Relaxed structures: Fd-3m Si(111) on R-3m YOF(0001)

1 cell of Si(111) on 1 of YOF(0001), with [1-10] along [1-210]; the film is strained by −1.4% and −1.4% in the plane and +0.8% along its normal. The learned potential PET-MAD placed the film on the substrate, for up to three pairs of terminations. DFT then relaxed up to 6 Å on each side of the interface, with the rest of the substrate held and the rest of the film rigid, and the same atoms of each slab alone.

The interface (F6HO6Si16Y6), relaxed in r2SCAN+rVV10:
35
Lattice="3.786 0 0 -1.893 3.2788 0 0 0 57.6" pbc="T T F"
F 1.896 1.097 6.636
Y 0 2.186 7.699
O 0.002 0 8.269
O 0.001 2.186 9.954
Y 3.785 0.001 10.517
F 1.893 1.093 11.576
F 0 0 12.933
Y 1.893 1.093 13.979
O 0 2.186 14.535
O 1.893 1.093 16.252
Y 0 2.186 16.807
F 0 0 17.854
F 0.001 2.187 19.223
Y 0.001 0.001 20.271
O 1.894 1.094 20.833
O 0.001 0.002 22.524
Y 1.894 1.094 23.089
F 0.001 2.188 24.14
Si 1.907 1.11 26.663
Si 0.017 0.016 27.326
Si 0.037 0.003 29.696
Si 0.038 2.188 30.494
Si 0.032 2.192 32.852
Si 1.925 1.099 33.659
Si 1.925 1.099 36.012
Si 0.032 0.006 36.819
Si 0.032 0.006 39.172
Si 0.032 2.192 39.98
Si 0.032 2.192 42.333
Si 1.925 1.099 43.14
Si 1.934 1.102 45.485
Si 0.041 0.009 46.288
Si 0.041 0.01 48.634
Si 0.042 2.197 49.415
H 0.045 2.199 50.909

The strained slab of Fd-3m Si(111) alone (HSi16), relaxed in r2SCAN+rVV10:
17
Lattice="3.786 0 0 -1.893 3.2788 0 0 0 38.4" pbc="T T F"
Si 1.914 1.117 7.11
Si 0.023 0.023 7.753
Si 0.038 0.007 10.124
Si 0.039 2.192 10.919
Si 0.037 2.191 13.277
Si 1.93 1.099 14.085
Si 1.93 1.098 16.438
Si 0.037 0.006 17.245
Si 0.037 0.006 19.598
Si 0.037 2.192 20.405
Si 0.037 2.191 22.758
Si 1.93 1.099 23.566
Si 1.939 1.101 25.911
Si 0.046 0.009 26.714
Si 0.046 0.009 29.06
Si 0.047 2.196 29.841
H 0.05 2.198 31.334
